Relaxed point defects in Zn4Se3S (R3m)

Each is one defect in a periodic cell, named by the atoms that it adds and removes. Nearby atoms may have rearranged, and its site needn't be the most stable one. Unless it was free, the lattice is the bulk crystal's, which may come from another functional.

One interstitial H atom (HS7Se21Zn28, charge +1), loosely relaxed in r2SCAN:
57
Lattice="-9.8931 3.4271 0 -1.9786 10.2812 0 -1.9786 -1.1424 -12.9302" pbc="T T T"
Zn -7.899 2.332 -12.921
Zn -4 2.28 -12.924
Zn -9.845 5.723 -12.92
Zn -5.898 5.682 -12.918
Zn -11.893 9.101 -12.92
Zn -7.946 9.178 -12.92
H -3.863 9.053 -11.635
S -7.909 2.285 -10.597
S -3.959 2.291 -10.6
S -9.888 5.711 -10.595
S -5.934 5.71 -10.593
S -11.869 9.125 -10.597
S -7.93 9.138 -10.597
S -3.948 9.127 -10.286
Zn -5.929 3.427 -9.886
Zn -11.864 6.839 -9.882
Zn -7.909 6.853 -9.883
Zn -9.899 10.287 -9.885
Zn -4.083 0.067 -9.837
Zn -9.763 3.492 -9.805
Zn -3.944 6.701 -9.794
Se -9.887 3.432 -7.387
Se -5.934 3.425 -7.439
Se -1.978 3.433 -7.441
Se -7.917 6.844 -7.444
Se -3.958 6.835 -7.379
Se -9.894 10.286 -7.446
Se -5.934 10.281 -7.414
Zn -5.938 1.142 -6.596
Zn -1.972 1.166 -6.588
Zn -3.954 4.542 -6.567
Zn -7.893 4.57 -6.573
Zn -9.881 8.003 -6.617
Zn -5.948 7.987 -6.595
Zn -11.858 11.416 -6.582
Se -9.897 8.035 -4.176
Se -5.966 7.979 -4.158
Se -7.894 11.41 -4.158
Se -1.976 1.145 -4.142
Se -7.911 4.571 -4.131
Se -3.957 4.562 -4.131
Se -11.878 11.433 -4.139
Zn -7.876 2.265 -3.357
Zn -9.886 5.766 -3.374
Zn -3.998 9.12 -3.364
Zn -3.952 2.282 -3.306
Zn -5.921 5.704 -3.301
Zn -1.98 5.719 -3.316
Zn -7.916 9.138 -3.294
Se -3.981 2.294 -0.859
Se -5.92 5.731 -0.854
Se -1.979 5.696 -0.865
Se -9.894 5.794 -0.896
Se -4.029 9.113 -0.885
Se -9.851 12.543 -0.878
Zn -9.908 3.447 -0.818
Se -7.924 9.142 -0.846

One interstitial H atom (HS7Se21Zn28, charge -1), loosely relaxed in r2SCAN:
57
Lattice="-9.8931 3.4271 0 -1.9786 10.2812 0 -1.9786 -1.1424 -12.9302" pbc="T T T"
Zn -3.938 2.278 -12.92
Zn -7.859 9.157 -12.912
Zn -2.36 -0.919 -12.733
H -3.804 -0.104 -12.013
S -7.833 2.264 -10.607
S -3.919 2.41 -10.59
S -9.871 5.65 -10.607
S -5.921 5.727 -10.595
S -11.841 9.118 -10.62
S -8.008 9.051 -10.585
S -3.768 9.021 -10.485
Zn -3.912 -0.027 -10.334
Zn -9.79 3.367 -9.881
Zn -5.889 3.462 -9.896
Zn -7.928 6.812 -9.892
Zn -3.896 6.788 -9.866
Zn -11.811 6.86 -9.908
Zn -9.889 10.265 -9.902
Se -5.925 10.27 -7.62
Se -9.865 3.429 -7.422
Se -5.918 3.416 -7.435
Se -1.954 3.414 -7.448
Se -7.9 6.828 -7.436
Se -3.936 6.823 -7.408
Se -9.872 10.28 -7.445
Zn -2.014 1.102 -6.653
Zn -5.918 8.04 -6.666
Zn -5.859 1.102 -6.634
Zn -3.931 4.54 -6.584
Zn -7.885 4.552 -6.569
Zn -9.871 7.992 -6.614
Zn -11.844 11.419 -6.599
Se -1.978 1.126 -4.188
Se -9.888 8.005 -4.171
Se -5.938 7.995 -4.203
Se -11.843 11.421 -4.158
Se -7.91 11.416 -4.166
Se -7.894 4.552 -4.136
Se -3.948 4.559 -4.14
Zn -9.881 5.71 -3.352
Zn -3.948 2.264 -3.299
Zn -5.919 5.722 -3.305
Zn -1.969 5.716 -3.298
Zn -7.9 9.132 -3.296
Zn -3.947 9.114 -3.347
Zn -9.868 12.557 -3.224
Se -3.974 2.302 -0.867
Se -5.932 5.692 -0.86
Se -1.965 5.716 -0.862
Se -9.86 5.79 -0.924
Se -4.002 9.06 -0.922
Se -7.908 9.17 -0.861
Se -10.028 12.644 -0.805
Zn -5.997 3.382 -0.024
Zn -3.945 6.817 -0.001
Zn -7.886 6.881 -0.018
Zn -9.884 10.347 -0.038

One interstitial H atom (HS7Se21Zn28, atomic moments summing to 0.6 μB), loosely relaxed in r2SCAN:
57
Lattice="-9.8931 3.4271 0 -1.9786 10.2812 0 -1.9786 -1.1424 -12.9302" pbc="T T T"
Zn -2.058 -1.098 -12.885
H -3.676 -0.158 -11.972
S -7.886 2.269 -10.611
S -3.941 2.325 -10.607
S -9.875 5.694 -10.612
S -5.921 5.707 -10.599
S -11.851 9.12 -10.615
S -7.938 9.109 -10.607
S -3.852 9.079 -10.545
Zn -3.923 -0.018 -10.051
Zn -9.818 3.426 -9.885
Zn -5.923 3.425 -9.901
Zn -11.837 6.848 -9.907
Zn -7.904 6.835 -9.902
Zn -3.921 6.794 -9.882
Zn -9.885 10.274 -9.899
Se -1.965 3.421 -7.455
Se -7.903 6.84 -7.451
Se -5.928 10.274 -7.531
Se -9.873 3.424 -7.437
Se -5.921 3.422 -7.448
Se -3.946 6.837 -7.432
Se -9.876 10.277 -7.448
Zn -5.897 1.126 -6.618
Zn -1.982 1.126 -6.638
Zn -7.89 4.561 -6.589
Zn -3.94 4.55 -6.591
Zn -9.874 7.99 -6.613
Zn -5.924 8.012 -6.63
Zn -11.851 11.416 -6.606
Se -1.984 1.14 -4.182
Se -9.895 7.998 -4.166
Se -5.934 8.006 -4.176
Se -11.866 11.424 -4.162
Se -7.915 11.421 -4.163
Se -7.904 4.57 -4.148
Se -3.955 4.563 -4.146
Zn -7.907 2.285 -3.296
Zn -3.953 2.273 -3.307
Zn -9.894 5.708 -3.34
Zn -5.921 5.725 -3.315
Zn -1.974 5.716 -3.315
Zn -7.913 9.135 -3.314
Zn -3.948 9.142 -3.333
Se -3.962 2.283 -0.863
Se -9.894 5.736 -0.887
Se -5.942 5.717 -0.866
Se -1.987 5.721 -0.871
Se -3.981 9.113 -0.882
Se -7.935 9.15 -0.869
Se -9.929 12.597 -0.848
Zn -5.943 3.425 -0.016
Zn -1.979 3.443 -0.012
Zn -3.959 6.838 0
Zn -7.91 6.868 -0.015
Zn -9.907 10.303 -0.017
Zn -5.941 10.273 -0.011

One interstitial Al atom (AlS7Se21Zn28, charge +3), loosely relaxed in r2SCAN:
57
Lattice="-9.8931 3.4271 0 -1.9786 10.2812 0 -1.9786 -1.1424 -12.9302" pbc="T T T"
Al -5.93 8.011 -11.408
S -5.962 5.894 -10.658
S -7.758 9.086 -10.655
S -4.076 9.052 -10.656
S -7.923 2.285 -10.641
S -3.927 2.312 -10.617
S -9.931 5.722 -10.623
S -11.884 9.098 -10.623
Zn -11.865 6.849 -9.82
Zn -3.897 0.168 -9.74
Zn -5.916 3.034 -9.735
Zn -9.61 3.618 -9.748
Zn -3.849 6.735 -9.737
Zn -8.089 6.821 -9.749
Zn -10.259 10.459 -9.743
Se -9.925 3.4 -7.408
Se -1.991 3.434 -7.42
Se -5.956 3.462 -7.411
Se -7.938 6.849 -7.383
Se -3.964 6.855 -7.37
Se -9.864 10.276 -7.416
Se -5.946 10.293 -7.374
Zn -1.981 1.174 -6.571
Zn -7.959 4.563 -6.552
Zn -3.948 4.562 -6.559
Zn -9.917 7.987 -6.56
Zn -5.955 7.993 -6.576
Zn -11.846 11.386 -6.557
Zn -5.928 1.185 -6.547
Se -1.966 1.186 -4.135
Se -7.916 4.568 -4.137
Se -3.955 4.573 -4.141
Se -9.892 8.007 -4.144
Se -5.967 7.985 -4.14
Se -11.85 11.407 -4.13
Se -7.92 11.433 -4.131
Zn -3.957 9.148 -3.639
Zn -7.901 2.302 -3.322
Zn -3.966 2.297 -3.336
Zn -9.857 5.733 -3.321
Zn -5.923 5.693 -3.343
Zn -1.974 5.688 -3.323
Zn -7.926 9.157 -3.324
Se -3.94 2.336 -0.885
Se -5.972 5.706 -0.887
Se -1.949 5.695 -0.873
Se -9.886 5.755 -0.872
Se -7.948 9.134 -0.871
Se -9.853 12.547 -0.872
Se -3.947 9.155 -0.85
Zn -5.918 3.437 -0.073
Zn -9.737 3.515 -0.147
Zn -3.952 6.707 -0.147
Zn -6.06 10.372 -0.148
Zn -1.964 3.429 -0.028
Zn -7.9 6.869 -0.032
Zn -9.899 10.287 -0.03

One interstitial Al atom (AlS7Se21Zn28, charge +1), relaxed in r2SCAN:
57
Lattice="-9.8931 3.4271 0 -1.9786 10.2812 0 -1.9786 -1.1424 -12.9302" pbc="T T T"
Zn -11.832 2.288 -12.915
Zn -9.904 5.715 -12.854
Al -7.123 7.381 -11.281
S -7.663 9.599 -10.771
S -5.536 5.675 -10.734
S -7.918 2.328 -10.602
S -4 2.445 -10.616
S -10.445 5.371 -10.608
S -3.961 9.039 -10.595
S -11.661 9.139 -10.607
Zn -3.724 0.232 -9.883
Zn -5.98 3.464 -9.876
Zn -3.704 6.811 -9.871
Zn -9.761 10.352 -9.878
Zn -9.938 3.223 -9.812
Zn -8.662 6.446 -9.81
Zn -12.006 6.95 -9.814
Se -7.964 6.804 -7.503
Se -5.926 10.303 -7.463
Se -9.888 3.397 -7.389
Se -5.944 3.446 -7.441
Se -1.99 3.428 -7.39
Se -3.935 6.854 -7.446
Se -9.866 10.281 -7.438
Zn -5.945 7.993 -6.712
Zn -1.97 1.123 -6.578
Zn -5.919 1.157 -6.598
Zn -7.912 4.559 -6.556
Zn -3.969 4.584 -6.595
Zn -9.876 7.993 -6.597
Zn -11.855 11.4 -6.556
Se -3.969 4.621 -4.168
Se -9.864 7.97 -4.168
Se -5.962 7.992 -4.22
Se -7.923 11.421 -4.153
Se -1.994 1.129 -4.125
Se -7.91 4.562 -4.123
Se -11.88 11.429 -4.112
Zn -3.972 2.331 -3.398
Zn -1.936 5.691 -3.388
Zn -4 9.111 -3.366
Zn -7.904 2.284 -3.294
Zn -9.897 5.692 -3.31
Zn -5.944 5.736 -3.303
Zn -7.908 9.135 -3.313
Se -3.945 2.487 -0.968
Se -1.811 5.684 -0.957
Se -9.883 5.683 -0.881
Se -7.865 9.137 -0.851
Se -5.935 5.769 -0.838
Se -9.873 12.58 -0.848
Se -4.017 9.121 -0.709
Zn -6.017 10.558 -0.175
Zn -3.787 6.657 -0.138
Zn -1.908 3.447 -0.004
Zn -5.951 3.484 -0.003
Zn -9.808 10.312 0.001

One interstitial Al atom (AlS7Se21Zn28, charge -1), relaxed in r2SCAN:
57
Lattice="-9.8931 3.4271 0 -1.9786 10.2812 0 -1.9786 -1.1424 -12.9302" pbc="T T T"
Zn -7.939 2.292 -12.91
Zn -3.98 2.286 -12.922
Zn -6.07 5.671 -12.902
Zn -7.938 9.18 -12.922
Zn -9.909 5.654 -12.841
Zn -3.99 9.12 -12.799
Zn -3.843 6.193 -11.262
S -6.687 5.268 -10.771
S -11.607 8.821 -10.716
S -8.051 2.151 -10.59
S -4.069 2.401 -10.601
S -9.871 5.808 -10.573
S -7.991 9.318 -10.626
S -1.966 -0.599 -10.54
Zn -4.12 0.183 -9.881
Zn -6.087 3.311 -9.868
Zn -9.727 3.647 -9.887
Zn -11.866 6.661 -9.916
Zn -9.989 10.234 -9.878
Al -4.762 7.707 -9.71
Zn -7.119 7.299 -9.646
Se -3.925 6.931 -7.452
Se -2.025 3.441 -7.444
Se -9.926 3.461 -7.418
Se -5.989 3.45 -7.417
Se -7.962 6.889 -7.358
Se -9.926 10.298 -7.409
Se -5.99 10.339 -7.406
Zn -3.988 4.61 -6.659
Zn -2.008 1.176 -6.579
Zn -7.966 4.598 -6.579
Zn -9.949 8.013 -6.582
Zn -5.945 8.016 -6.601
Zn -11.864 11.475 -6.555
Zn -5.978 1.178 -6.549
Se -3.993 4.602 -4.191
Se -5.927 8.018 -4.152
Se -2.012 1.16 -4.127
Se -7.98 4.56 -4.142
Se -9.954 8.022 -4.127
Se -7.965 11.45 -4.108
Se -11.908 11.456 -4.107
Zn -5.995 5.714 -3.364
Zn -7.922 9.13 -3.359
Zn -3.983 2.324 -3.315
Zn -9.927 5.734 -3.274
Zn -2.03 5.744 -3.286
Zn -7.955 2.304 -3.227
Zn -3.983 9.173 -3.235
Se -6.021 5.657 -0.966
Se -3.987 2.314 -0.88
Se -9.933 5.704 -0.85
Se -7.82 9.048 -0.945
Se -1.997 5.742 -0.812
Se -3.986 9.139 -0.791
Se -9.934 12.535 -0.783
Zn -9.71 10.189 -0.096

One interstitial Al atom (AlS7Se21Zn28, atomic moments summing to 0.4 μB), loosely relaxed in r2SCAN:
57
Lattice="-9.8931 3.4271 0 -1.9786 10.2812 0 -1.9786 -1.1424 -12.9302" pbc="T T T"
Zn -7.917 2.274 -12.898
Zn -3.968 2.307 -12.908
Zn -9.878 5.657 -12.908
Zn -7.881 9.171 -12.915
Zn -5.989 5.731 -12.814
Zn -3.994 9.155 -12.795
Zn -3.404 6.535 -11.44
S -11.418 8.82 -10.794
S -8.027 2.216 -10.573
S -4.095 2.43 -10.582
S -9.941 5.742 -10.587
S -7.898 9.228 -10.591
S -2.04 -0.663 -10.511
S -6.392 5.55 -10.533
Zn -11.937 6.756 -9.87
Al -4.926 7.434 -9.888
Zn -9.874 10.276 -9.867
Zn -4.081 0.216 -9.814
Zn -6.117 3.365 -9.817
Zn -9.837 3.543 -9.825
Zn -8.102 6.983 -9.826
Se -4 6.879 -7.577
Se -9.942 3.473 -7.382
Se -6.016 3.451 -7.38
Se -2.044 3.455 -7.428
Se -7.993 6.899 -7.378
Se -9.95 10.301 -7.415
Se -6.013 10.347 -7.373
Zn -5.942 8.016 -6.653
Zn -2.031 1.187 -6.558
Zn -4.019 4.615 -6.627
Zn -9.97 8.025 -6.553
Zn -11.94 11.449 -6.623
Zn -6.014 1.179 -6.524
Zn -7.976 4.613 -6.532
Se -3.984 4.6 -4.16
Se -5.907 7.977 -4.202
Se -11.916 11.441 -4.156
Se -2.011 1.162 -4.112
Se -7.958 4.58 -4.091
Se -9.945 8.024 -4.109
Se -7.957 11.45 -4.089
Zn -7.881 9.114 -3.425
Zn -3.978 2.322 -3.294
Zn -9.929 5.735 -3.262
Zn -5.959 5.713 -3.289
Zn -2.025 5.75 -3.274
Zn -3.982 9.157 -3.276
Zn -9.948 12.575 -3.261
Se -7.719 9.017 -1.003
Se -5.928 5.675 -0.857
Se -3.965 2.304 -0.847
Se -9.915 5.723 -0.83
Se -1.969 5.76 -0.795
Se -3.948 9.141 -0.82
Se -9.915 12.529 -0.78
Zn -9.619 10.117 -0.218

One interstitial Al atom (AlS7Se21Zn28, charge +2, atomic moments summing to 0.6 μB), relaxed in r2SCAN:
57
Lattice="-9.8931 3.4271 0 -1.9786 10.2812 0 -1.9786 -1.1424 -12.9302" pbc="T T T"
S -7.897 2.267 -10.62
S -3.954 2.321 -10.634
S -9.881 5.747 -10.619
S -5.97 5.69 -10.617
S -11.865 9.115 -10.623
S -7.948 9.136 -10.628
S -3.97 9.146 -10.6
Zn -4.119 0.097 -10.008
Zn -9.734 3.526 -9.985
Zn -3.967 6.668 -9.988
Zn -5.93 3.417 -9.935
Zn -11.862 6.841 -9.919
Zn -7.904 6.87 -9.913
Zn -9.907 10.278 -9.931
Al -3.938 9.125 -8.281
Se -5.937 3.386 -7.476
Se -1.972 3.448 -7.468
Se -7.937 6.882 -7.461
Se -9.904 10.249 -7.475
Se -5.947 10.308 -7.452
Se -9.837 3.484 -7.423
Se -3.994 6.78 -7.418
Zn -9.905 7.994 -6.555
Zn -6.081 1.185 -6.516
Zn -1.959 1.27 -6.487
Zn -3.976 4.383 -6.509
Zn -7.753 4.669 -6.524
Zn -6.039 7.961 -6.489
Zn -11.793 11.371 -6.518
Se -1.974 1.144 -4.102
Se -7.912 4.565 -4.126
Se -3.96 4.567 -4.118
Se -9.893 8.003 -4.14
Se -5.941 7.993 -4.107
Se -11.879 11.43 -4.127
Se -7.909 11.42 -4.124
Zn -7.902 2.281 -3.288
Zn -3.954 2.292 -3.281
Zn -9.876 5.727 -3.292
Zn -5.936 5.699 -3.282
Zn -1.97 5.711 -3.298
Zn -7.922 9.138 -3.282
Zn -3.962 9.137 -3.288
Se -3.958 2.288 -0.854
Se -9.892 5.732 -0.853
Se -5.941 5.713 -0.852
Se -1.986 5.718 -0.864
Se -7.919 9.14 -0.855
Se -3.979 9.13 -0.848
Se -9.877 12.555 -0.845
Zn -9.892 3.43 -0.184
Zn -5.923 3.435 -0.032
Zn -1.983 3.441 -0.05
Zn -3.958 6.839 -0.031
Zn -7.9 6.864 -0.03
Zn -9.896 10.262 -0.033
Zn -5.945 10.292 -0.041

One interstitial B atom (BS7Se21Zn28, charge +3), relaxed in r2SCAN:
57
Lattice="-9.8931 3.4271 0 -1.9786 10.2812 0 -1.9786 -1.1424 -12.9302" pbc="T T T"
Zn -11.705 2.377 -12.871
B -6.44 7.724 -11.602
S -5.998 6.153 -10.771
S -7.543 8.921 -10.771
S -3.93 2.23 -10.625
S -7.941 2.259 -10.637
S -9.947 5.733 -10.604
S -11.976 9.105 -10.622
S -3.786 9.206 -10.563
Zn -3.694 0.042 -9.812
Zn -9.804 3.526 -9.808
Zn -11.907 6.844 -9.836
Zn -3.875 6.983 -9.826
Zn -5.924 2.805 -9.696
Zn -8.146 6.784 -9.679
Zn -10.435 10.506 -9.709
Se -9.902 3.415 -7.399
Se -1.992 3.43 -7.435
Se -5.952 3.47 -7.438
Se -3.97 6.866 -7.426
Se -9.865 10.263 -7.431
Se -5.943 10.284 -7.425
Se -7.93 6.846 -7.348
Zn -5.915 1.188 -6.583
Zn -1.976 1.165 -6.588
Zn -7.954 4.55 -6.551
Zn -3.939 4.581 -6.609
Zn -9.925 7.976 -6.564
Zn -5.936 8.004 -6.582
Zn -11.854 11.398 -6.576
Se -3.976 4.571 -4.18
Se -7.946 11.42 -4.161
Se -1.978 1.187 -4.136
Se -7.907 4.561 -4.138
Se -9.909 7.984 -4.146
Se -5.987 7.978 -4.131
Se -11.854 11.392 -4.136
Zn -3.967 9.143 -3.825
Zn -3.999 2.293 -3.374
Zn -7.912 2.303 -3.321
Zn -9.85 5.708 -3.312
Zn -5.921 5.684 -3.323
Zn -1.998 5.664 -3.342
Zn -7.959 9.156 -3.329
Se -3.965 2.371 -0.923
Se -1.927 5.646 -0.892
Se -9.882 5.711 -0.867
Se -5.992 5.698 -0.872
Se -7.972 9.134 -0.874
Se -9.9 12.548 -0.875
Se -3.962 9.14 -0.577
Zn -3.928 6.625 -0.21
Zn -6.113 10.426 -0.222
Zn -5.962 3.416 -0.062
Zn -1.955 3.38 -0.03
Zn -7.923 6.871 -0.004
Zn -9.919 10.301 -0.021

One interstitial B atom (BS7Se21Zn28, charge +1), relaxed in r2SCAN:
57
Lattice="-9.8931 3.4271 0 -1.9786 10.2812 0 -1.9786 -1.1424 -12.9302" pbc="T T T"
Zn -3.943 2.29 -12.862
Zn -7.975 2.351 -12.79
Zn -10.221 5.504 -12.776
Zn -5.608 5.573 -12.813
Zn -3.977 9.03 -12.818
Zn -11.776 9.163 -12.803
Zn -7.9 9.51 -12.782
Zn -7.919 6.85 -10.853
S -3.961 2.298 -10.56
S -5.811 5.649 -10.558
S -7.949 2.342 -10.514
S -10.029 5.636 -10.529
S -11.815 9.131 -10.53
S -3.991 9.092 -10.532
S -7.928 9.28 -10.535
Zn -3.952 0.036 -9.823
Zn -9.958 3.402 -9.782
Zn -5.916 3.416 -9.806
Zn -11.907 6.847 -9.79
Zn -3.904 6.821 -9.806
Zn -9.889 10.35 -9.786
Se -7.925 6.834 -7.684
Se -9.898 3.434 -7.359
Se -5.938 3.429 -7.375
Se -1.981 3.435 -7.367
Se -3.949 6.859 -7.385
Se -9.905 10.285 -7.358
Se -5.952 10.282 -7.401
Zn -9.781 7.939 -6.665
Zn -6.032 7.936 -6.722
Zn -5.941 1.143 -6.558
Zn -1.995 1.139 -6.582
Zn -3.958 4.579 -6.57
Zn -7.904 4.678 -6.643
Zn -11.874 11.435 -6.543
Se -5.93 7.995 -4.254
Se -7.903 4.568 -4.154
Se -9.857 7.973 -4.179
Se -2.008 1.138 -4.125
Se -3.957 4.605 -4.114
Se -11.879 11.432 -4.092
Se -7.927 11.41 -4.093
Zn -3.969 2.312 -3.355
Zn -9.889 5.69 -3.377
Zn -1.924 5.7 -3.38
Zn -5.947 5.763 -3.366
Zn -7.868 9.094 -3.372
Zn -3.997 9.124 -3.353
Zn -7.912 2.297 -3.306
Se -4.023 2.499 -0.889
Se -10.041 5.537 -0.906
Se -1.766 5.665 -0.904
Se -5.942 5.958 -0.863
Se -7.712 8.989 -0.865
Se -4.16 9.072 -0.848
Se -9.879 12.566 -0.818
B -6.003 7.977 -0.043

One interstitial B atom (BS7Se21Zn28, charge -1), loosely relaxed in r2SCAN:
57
Lattice="-9.8931 3.4271 0 -1.9786 10.2812 0 -1.9786 -1.1424 -12.9302" pbc="T T T"
Zn -7.925 2.316 -12.859
Zn -3.93 2.287 -12.908
Zn -9.868 5.746 -12.854
Zn -11.862 9.158 -12.861
Zn -11.853 2.305 -12.843
Zn -7.921 9.209 -12.848
S -6.547 4.828 -10.978
S -3.794 2.215 -10.587
S -7.981 9.5 -10.557
S -8.046 2.17 -10.537
S -9.793 5.87 -10.548
S -11.919 9.107 -10.55
S -3.834 9.263 -10.547
B -5.963 6.407 -10.36
Zn -3.853 -0.013 -9.86
Zn -5.838 2.982 -9.884
Zn -9.823 3.604 -9.895
Zn -11.773 6.86 -9.869
Zn -4.048 6.913 -9.929
Zn -7.726 7.293 -9.891
Zn -10.056 10.267 -9.803
Se -5.908 3.429 -7.462
Se -1.952 3.441 -7.397
Se -9.894 3.464 -7.419
Se -7.923 6.922 -7.39
Se -3.934 6.898 -7.389
Se -5.921 10.297 -7.393
Se -9.904 10.31 -7.344
Zn -7.903 4.613 -6.666
Zn -5.917 1.167 -6.555
Zn -3.928 4.607 -6.615
Zn -1.961 1.164 -6.547
Zn -9.877 8.016 -6.521
Zn -5.919 8.004 -6.549
Zn -11.88 11.467 -6.532
Se -7.943 4.558 -4.205
Se -3.961 4.596 -4.155
Se -1.979 1.158 -4.086
Se -9.888 8.018 -4.081
Se -5.927 8.039 -4.097
Se -7.917 11.446 -4.104
Se -11.884 11.466 -4.08
Zn -5.984 5.711 -3.382
Zn -7.906 2.315 -3.254
Zn -3.956 2.327 -3.273
Zn -9.867 5.718 -3.273
Zn -1.98 5.737 -3.286
Zn -7.907 9.164 -3.238
Zn -3.96 9.167 -3.185
Se -6.033 5.688 -0.982
Se -3.959 2.338 -0.837
Se -9.869 5.714 -0.833
Se -1.945 5.709 -0.849
Se -7.899 9.178 -0.801
Se -9.893 12.579 -0.813
Se -3.976 9.134 -0.725
Zn -3.99 6.762 -0.139

One interstitial B atom (BS7Se21Zn28, charge -3), loosely relaxed in r2SCAN:
57
Lattice="-9.8931 3.4271 0 -1.9786 10.2812 0 -1.9786 -1.1424 -12.9302" pbc="T T T"
Zn -3.97 2.467 -12.923
Zn -5.949 6.138 -12.536
S -1.725 -0.916 -10.697
S -3.875 2.178 -10.677
S -11.907 9.175 -10.66
S -8.097 9.481 -10.718
S -7.919 2.336 -10.618
S -9.941 5.865 -10.649
B -6 6.61 -10.56
Zn -3.97 6.964 -10.26
Zn -7.988 7.1 -10.324
Zn -12.003 6.888 -9.981
Zn -9.767 3.639 -9.936
Zn -5.923 8.683 -9.852
Zn -10.035 10.393 -9.919
Zn -5.792 3.086 -9.849
S -5.919 5.215 -9.32
Se -5.923 10.121 -7.611
Se -2.032 3.43 -7.505
Se -9.832 3.498 -7.472
Se -7.991 6.925 -7.457
Se -3.875 6.917 -7.461
Se -9.944 10.268 -7.444
Se -5.904 3.104 -7.218
Zn -2.031 1.103 -6.782
Zn -7.764 4.615 -6.766
Zn -4.043 4.602 -6.763
Zn -5.921 7.913 -6.603
Zn -9.943 7.975 -6.609
Zn -11.873 11.495 -6.591
Zn -7.852 11.12 -6.538
Se -1.984 1.21 -4.294
Se -7.882 4.628 -4.208
Se -3.967 4.65 -4.225
Se -5.917 8.012 -4.14
Se -9.945 8.07 -4.146
Se -7.898 11.382 -4.099
Se -11.855 11.51 -4.142
Zn -3.938 2.367 -3.395
Zn -9.877 5.753 -3.392
Zn -3.957 9.247 -3.351
Zn -7.87 2.362 -3.327
Zn -2.031 5.79 -3.255
Zn -7.911 9.106 -3.28
Zn -5.915 5.731 -3.233
Se -3.96 2.465 -0.967
Se -9.921 5.872 -0.963
Se -7.926 9.215 -0.867
Se -3.974 9.394 -0.942
Se -9.872 12.675 -0.89
Se -5.864 5.859 -0.808
Se -2.103 5.899 -0.835
Zn -9.936 10.355 -0.057
Zn -5.966 10.489 -0.06
Zn -9.874 3.614 -0.035
Zn -5.923 3.557 -0.007
Zn -7.908 6.908 -0.038

One interstitial B atom (BS7Se21Zn28, charge -2, atomic moments summing to 0.6 μB), loosely relaxed in r2SCAN:
57
Lattice="-9.8931 3.4271 0 -1.9786 10.2812 0 -1.9786 -1.1424 -12.9302" pbc="T T T"
Zn -7.95 2.376 -12.926
Zn -4.029 2.391 -12.892
Zn -9.916 5.771 -12.922
Zn -5.961 6.013 -12.77
B -5.923 6.285 -10.688
S -3.824 9.355 -10.682
S -3.91 1.947 -10.611
S -8.077 2.216 -10.603
S -5.159 4.654 -10.581
S -9.981 5.862 -10.615
S -11.92 9.2 -10.642
S -8.005 9.207 -10.634
Zn -4.103 7.104 -10.22
Zn -7.792 6.829 -10.143
Zn -12.094 6.919 -9.986
Zn -9.888 3.647 -9.91
Zn -5.93 10.049 -9.927
Zn -9.984 10.239 -9.94
Zn -6.035 2.83 -9.771
Se -4.003 6.874 -7.557
Se -9.951 3.451 -7.453
Se -2.068 3.45 -7.509
Se -7.971 6.838 -7.512
Se -9.951 10.263 -7.456
Se -5.991 10.22 -7.449
Se -6.019 3.319 -7.347
Zn -2.054 1.172 -6.684
Zn -4.043 4.612 -6.699
Zn -9.927 7.955 -6.665
Zn -11.955 11.407 -6.657
Zn -7.97 4.593 -6.613
Zn -5.975 7.916 -6.631
Zn -7.962 11.331 -6.539
Se -2.031 1.23 -4.226
Se -7.949 4.608 -4.153
Se -4.026 4.632 -4.207
Se -5.988 8.015 -4.169
Se -9.949 8.051 -4.204
Se -11.924 11.472 -4.201
Se -7.963 11.425 -4.106
Zn -4.011 9.226 -3.393
Zn -7.972 2.319 -3.307
Zn -4.004 2.359 -3.33
Zn -9.928 5.776 -3.344
Zn -2.035 5.755 -3.313
Zn -7.963 9.135 -3.288
Zn -5.97 5.749 -3.243
Se -4.003 9.337 -0.983
Se -4.013 2.381 -0.891
Se -9.943 5.845 -0.92
Se -2.075 5.803 -0.907
Se -7.955 9.202 -0.865
Se -9.939 12.639 -0.873
Se -5.923 5.816 -0.816
Zn -0.04 0.14 -0.057
Zn -9.972 10.319 -0.019
Zn -5.976 10.378 -0.014

One interstitial B atom (BS7Se21Zn28, atomic moments summing to 0.7 μB), relaxed in r2SCAN:
57
Lattice="-9.8931 3.4271 0 -1.9786 10.2812 0 -1.9786 -1.1424 -12.9302" pbc="T T T"
B -6.488 6.028 -10.993
S -10.045 5.721 -10.66
S -7.945 9.224 -10.651
S -3.926 2.141 -10.628
S -7.943 2.336 -10.621
S -3.931 9.106 -10.647
S -11.732 9.165 -10.634
S -5.094 5.207 -10.377
Zn -8.079 6.917 -10.074
Zn -9.927 3.486 -9.918
Zn -11.938 6.868 -9.924
Zn -5.916 10.183 -9.918
Zn -9.839 10.349 -9.909
Zn -5.899 3.053 -9.751
Zn -3.602 6.981 -9.759
Se -7.97 6.873 -7.554
Se -9.949 3.451 -7.476
Se -2.026 3.459 -7.484
Se -9.922 10.309 -7.45
Se -5.988 10.289 -7.47
Se -5.984 3.396 -7.362
Se -3.963 6.902 -7.373
Zn -2.035 1.174 -6.653
Zn -7.982 4.62 -6.656
Zn -6.015 8.007 -6.653
Zn -3.982 4.586 -6.611
Zn -9.913 8.005 -6.639
Zn -11.868 11.467 -6.56
Zn -7.95 11.393 -6.535
Se -2.038 1.198 -4.217
Se -7.983 4.596 -4.209
Se -4 4.611 -4.17
Se -9.951 8.026 -4.185
Se -6.002 8.032 -4.206
Se -7.967 11.433 -4.114
Se -11.908 11.459 -4.141
Zn -5.998 5.74 -3.394
Zn -4.014 9.197 -3.411
Zn -7.954 2.334 -3.313
Zn -4.004 2.327 -3.336
Zn -9.946 5.74 -3.347
Zn -2.017 5.742 -3.289
Zn -7.972 9.14 -3.307
Se -6.065 5.724 -0.965
Se -4.029 9.277 -0.978
Se -4.016 2.343 -0.897
Se -9.991 5.751 -0.903
Se -2.114 5.792 -0.857
Se -7.984 9.164 -0.873
Se -9.925 12.603 -0.867
Zn -0.038 0.031 -0.064
Zn -8.004 6.873 -0.057
Zn -4.193 7.018 -0.145
Zn -5.964 3.48 -0.035
Zn -2.051 3.501 -0.03
Zn -9.979 10.306 -0.038
Zn -6.005 10.343 -0.047
